Relaxed structures from a DFT study of rutile TiO2 with 2 Sc for Ti and 1 O vacancy in 8 formula units; lowest arrangement found, (101) film clamped to the lattice of RuO2

They can include metastable forms, forms that only their symmetry keeps from distorting, and reference structures, such as a clean host or a free molecule. Many lattices were held, and may come from another functional. Learned potentials proposed many of the starting structures, and made any amorphous part.

A crystal, started in the rutile structure (15 O, 2 Sc and 6 Ti atoms), relaxed in PBEsol while clamped as a (101) film:
23
Lattice="4.7661 4.6 -0.0283 4.4737 -4.3336 -0.0283 -4.9261 -0.1071 -6.1067" pbc="T T T"
O -1.844 -1.422 -6.066
Sc -0.365 -0.011 -6.117
Sc -0.199 4.425 -6.103
O 1.173 1.402 -6.029
Ti 1.874 -2.274 -4.868
O 0.707 -0.861 -4.512
Ti 2.258 2.381 -4.497
O 0.764 3.578 -4.455
O -1.066 1.024 -4.446
O 3.536 0.985 -4.446
O 1.32 -2.948 -3.051
Ti -0.009 0.161 -3.057
Ti 4.783 0.413 -3.078
O 3.172 3.258 -3.095
O 1.354 1.414 -3.046
O 0.887 -0.864 -1.657
O 5.404 -0.735 -1.683
O 3.635 0.947 -1.677
O 3.529 -3.381 -1.63
Ti 2.384 2.377 -1.628
Ti 2.067 -2.27 -1.263
O 1.482 1.36 -0.064
O 3.228 3.14 -0.091

A crystal, started in the rutile structure (15 O, 2 Sc and 6 Ti atoms), relaxed in r2SCAN+rVV10 while clamped as a (101) film:
23
Lattice="4.7528 4.5932 -0.0317 4.4779 -4.3401 -0.0317 -4.9127 -0.1046 -6.1207" pbc="T T T"
O -1.826 -1.423 -6.071
Sc -0.353 -0.012 -6.135
O 1.181 1.402 -6.062
Sc -0.197 4.423 -6.122
Ti 1.893 -2.269 -4.876
O 0.725 -0.857 -4.525
O -1.057 1.027 -4.458
O 3.527 0.968 -4.463
Ti 2.249 2.367 -4.513
O 0.762 3.571 -4.466
O 1.32 -2.957 -3.061
Ti -0.016 0.149 -3.065
Ti 4.772 0.396 -3.09
O 1.349 1.406 -3.057
O 3.171 3.249 -3.104
O 0.897 -0.861 -1.661
O 5.4 -0.749 -1.692
O 3.624 0.934 -1.686
O 3.54 -3.378 -1.64
Ti 2.37 2.363 -1.634
Ti 2.081 -2.264 -1.276
O 1.481 1.363 -0.05
O 3.224 3.135 -0.102

A crystal, started in the rutile structure (15 O, 2 Sc and 6 Ti atoms), relaxed in LDA while clamped as a (101) film:
23
Lattice="4.7085 4.5517 -0.0358 4.4519 -4.3099 -0.0358 -4.879 -0.1058 -6.0505" pbc="T T T"
Sc -0.353 -0.02 -6.069
Sc 4.241 0.074 -6.09
O -1.822 -1.407 -6.017
O 1.174 1.369 -5.971
Ti 1.875 -2.267 -4.834
O 0.705 -0.87 -4.478
Ti 2.221 2.34 -4.469
O -1.054 1.011 -4.415
O 3.515 0.971 -4.415
O 0.743 3.536 -4.421
Ti 4.746 0.392 -3.061
O 3.136 3.232 -3.076
O 1.337 -2.929 -3.028
Ti -0.029 0.132 -3.032
O 1.342 1.387 -3.023
O 5.356 -0.751 -1.679
O 3.614 0.94 -1.669
O 3.517 -3.359 -1.621
O 0.873 -0.869 -1.641
Ti 2.346 2.339 -1.621
Ti 2.062 -2.256 -1.258
O 1.469 1.339 -0.075
O 3.186 3.116 -0.095
